Relaxed structures: P63/mmc Ti(10-10) on P63mc BeO(11-20)

3 cells of Ti(10-10) on 2 of BeO(11-20), with [0001] along [1-100]; the film is strained by +0.4% and −0.7% in the plane and +0.4% along its normal. The learned potential PET-MAD placed the film on the substrate, for up to three pairs of terminations. DFT then relaxed up to 6 Å on each side of the interface, with the rest of the substrate held and the rest of the film rigid, and the same atoms of each slab alone.

The interface (Be48O48Ti30), relaxed in r2SCAN+rVV10:
126
Lattice="0 4.657 0 -8.7324 0 0 0 0 40.32" pbc="T T F"
O -5.976 0.756 6.618
O -1.61 0.756 6.618
O -8.159 3.904 6.618
O -3.793 3.904 6.618
Be -4.474 0.61 6.799
Be -0.107 0.61 6.799
Be -6.658 4.052 6.799
Be -2.291 4.052 6.799
O -8.194 1.551 7.914
Be -6.546 1.57 7.882
O -3.828 1.551 7.914
Be -2.18 1.57 7.882
Be -8.73 3.09 7.881
O -6.012 3.108 7.913
Be -4.364 3.09 7.881
O -1.646 3.108 7.913
O -6.017 0.781 9.271
Be -4.371 0.772 9.287
O -1.651 0.781 9.271
Be -0.004 0.772 9.287
O -8.2 3.877 9.271
Be -6.554 3.886 9.287
O -3.833 3.877 9.271
Be -2.188 3.886 9.287
O -8.2 1.552 10.609
Be -6.55 1.552 10.609
O -3.833 1.552 10.609
Be -2.183 1.552 10.609
O -6.017 3.105 10.609
Be -4.366 3.105 10.609
O -1.65 3.105 10.609
Be 0 3.105 10.609
O -6.017 0.776 11.953
Be -4.366 0.776 11.953
O -1.65 0.776 11.953
Be 0 0.776 11.953
O -8.2 3.881 11.953
Be -6.55 3.881 11.953
O -3.833 3.881 11.953
Be -2.183 3.881 11.953
O -8.2 1.552 13.297
Be -6.55 1.552 13.297
O -3.833 1.552 13.297
Be -2.183 1.552 13.297
O -6.017 3.105 13.297
Be -4.366 3.105 13.297
O -1.65 3.105 13.297
Be 0 3.105 13.297
O -6.017 0.776 14.642
Be -4.366 0.776 14.642
O -1.65 0.776 14.642
Be 0 0.776 14.642
O -8.2 3.881 14.642
Be -6.55 3.881 14.642
O -3.833 3.881 14.642
Be -2.183 3.881 14.642
O -8.2 1.552 15.986
Be -6.55 1.552 15.986
O -3.833 1.552 15.986
Be -2.183 1.552 15.986
O -6.017 3.105 15.986
Be -4.366 3.105 15.986
O -1.65 3.105 15.986
Be 0 3.105 15.986
O -6.012 0.78 17.331
Be -4.366 0.774 17.336
O -1.652 0.777 17.325
Be -0.001 0.773 17.322
O -8.195 3.881 17.33
Be -6.548 3.884 17.336
O -3.836 3.878 17.331
Be -2.187 3.884 17.317
O -1.643 3.115 18.643
O -8.199 1.541 18.654
O -3.829 1.547 18.683
Be -6.547 1.559 18.669
Be -2.187 1.569 18.661
Be -8.724 3.095 18.671
O -6.02 3.112 18.684
Be -4.376 3.096 18.677
Be -0.011 0.746 19.986
O -5.989 0.793 20.018
Be -4.351 0.751 20.047
O -1.659 0.8 20.018
O -8.188 3.865 20.043
O -3.833 3.859 20.018
Be -2.2 3.913 19.955
Be -6.54 3.904 20.061
O -8.165 1.531 21.242
O -1.649 3.144 21.231
Be -6.551 1.639 21.295
Be -2.205 1.667 21.334
O -3.808 1.494 21.414
Be -4.369 3.009 21.369
Be -0.049 3.008 21.351
O -5.971 3.155 21.394
Ti -2.16 4.194 22.935
Ti -8.048 0.425 22.972
Ti -5.16 0.114 23.094
Ti -3.567 2.126 23.818
Ti -6.572 2.499 23.766
Ti -0.75 2.322 24.143
Ti -6.614 0.028 25.49
Ti -3.629 4.588 25.482
Ti -0.771 4.645 25.582
Ti -5.114 2.3 26.307
Ti -8.012 2.31 26.422
Ti -2.228 2.315 26.451
Ti -8.036 4.638 28.072
Ti -5.125 4.638 28.072
Ti -2.214 4.638 28.072
Ti -6.581 2.31 28.941
Ti -3.67 2.31 28.941
Ti -0.759 2.31 28.941
Ti -6.582 4.642 30.613
Ti -3.671 4.642 30.613
Ti -0.761 4.642 30.613
Ti -8.041 2.313 31.456
Ti -5.13 2.313 31.456
Ti -2.22 2.313 31.456
Ti -8.043 4.638 33.027
Ti -5.132 4.638 33.027
Ti -2.221 4.638 33.027
Ti -6.59 2.313 33.845
Ti -3.68 2.313 33.845
Ti -0.769 2.313 33.845

The strained slab of P63/mmc Ti(10-10) alone (Ti30), relaxed in r2SCAN+rVV10:
30
Lattice="0 4.657 0 -8.7324 0 0 0 0 24" pbc="T T F"
Ti -8.084 4.607 6.586
Ti -5.173 4.607 6.586
Ti -2.263 4.607 6.586
Ti -6.629 2.279 7.424
Ti -3.718 2.279 7.424
Ti -0.807 2.279 7.424
Ti -6.628 4.608 9.025
Ti -3.718 4.608 9.025
Ti -0.807 4.608 9.025
Ti -8.085 2.28 9.887
Ti -5.174 2.28 9.887
Ti -2.263 2.28 9.887
Ti -8.083 4.607 11.563
Ti -5.173 4.607 11.563
Ti -2.262 4.607 11.563
Ti -6.628 2.278 12.431
Ti -3.717 2.278 12.431
Ti -0.807 2.278 12.431
Ti -6.63 4.611 14.104
Ti -3.719 4.611 14.104
Ti -0.808 4.611 14.104
Ti -8.089 2.282 14.946
Ti -5.178 2.282 14.946
Ti -2.267 2.282 14.946
Ti -8.091 4.607 16.517
Ti -5.18 4.607 16.517
Ti -2.269 4.607 16.517
Ti -6.638 2.281 17.336
Ti -3.727 2.281 17.336
Ti -0.816 2.281 17.336
